Relaxed crystal structures

CdZn3Se4 (P63mc), relaxed in r2SCAN+rVV10:
{"group": "P6_3mc", "cell": {"a": 8.122, "c": 6.675}, "sites": [["Cd", "2b", "1/3", "2/3", 0], ["Zn", "6c", 0.8357, 0.1643, -0.0064], ["Se", "2b", "1/3", "2/3", 0.3938], ["Se", "6c", 0.8407, 0.1593, 0.3604]]}

CdZn3Se4 (C2), relaxed in r2SCAN+rVV10:
{"group": "C2", "cell": {"a": 12.852, "b": 5.767, "c": 11.481, "beta": 116.62}, "sites": [["Cd", "4c", 0.1274, 0, 0.1918], ["Zn", "4c", 0.8722, 0.5003, 0.0634], ["Zn", "4c", 0.8774, 0.0022, 0.3168], ["Zn", "4c", 0.1225, 0.5033, 0.4387], ["Se", "2a", 0, 0.2792, 0], ["Se", "4c", 0.2572, 0.7335, 0.1237], ["Se", "4c", 0.9917, 0.7377, 0.2531], ["Se", "4c", 0.2567, 0.2709, 0.3877], ["Se", "2b", 0, 0.2539, 0.5]]}

CdZn3Se4 (P21), relaxed in r2SCAN+rVV10:
{"group": "P2_1", "cell": {"a": 10.725, "b": 6.668, "c": 10.758, "beta": 98.23}, "sites": [["Zn", "2a", 0.8972, -0.0007, 0.021], ["Cd", "2a", 0.2657, 0.0017, 0.1443], ["Cd", "2a", 0.6526, 0.0019, 0.275], ["Zn", "2a", 0.0248, -0.0007, 0.3997], ["Zn", "2a", 0.3963, 0.0007, 0.5236], ["Zn", "2a", 0.7723, -0.0003, 0.6462], ["Zn", "2a", 0.1374, 0, 0.765], ["Zn", "2a", 0.5193, 0.0021, 0.8934], ["Se", "2a", 0.9064, 0.3656, 0.0346], ["Se", "2a", 0.2708, 0.3969, 0.1456], ["Se", "2a", 0.6506, 0.3971, 0.2704], ["Se", "2a", 0.0248, 0.369, 0.3994], ["Se", "2a", 0.3982, 0.3671, 0.5076], ["Se", "2a", 0.77, 0.3671, 0.6331], ["Se", "2a", 0.1279, 0.3672, 0.7715], ["Se", "2a", 0.517, 0.3663, 0.9056]]}
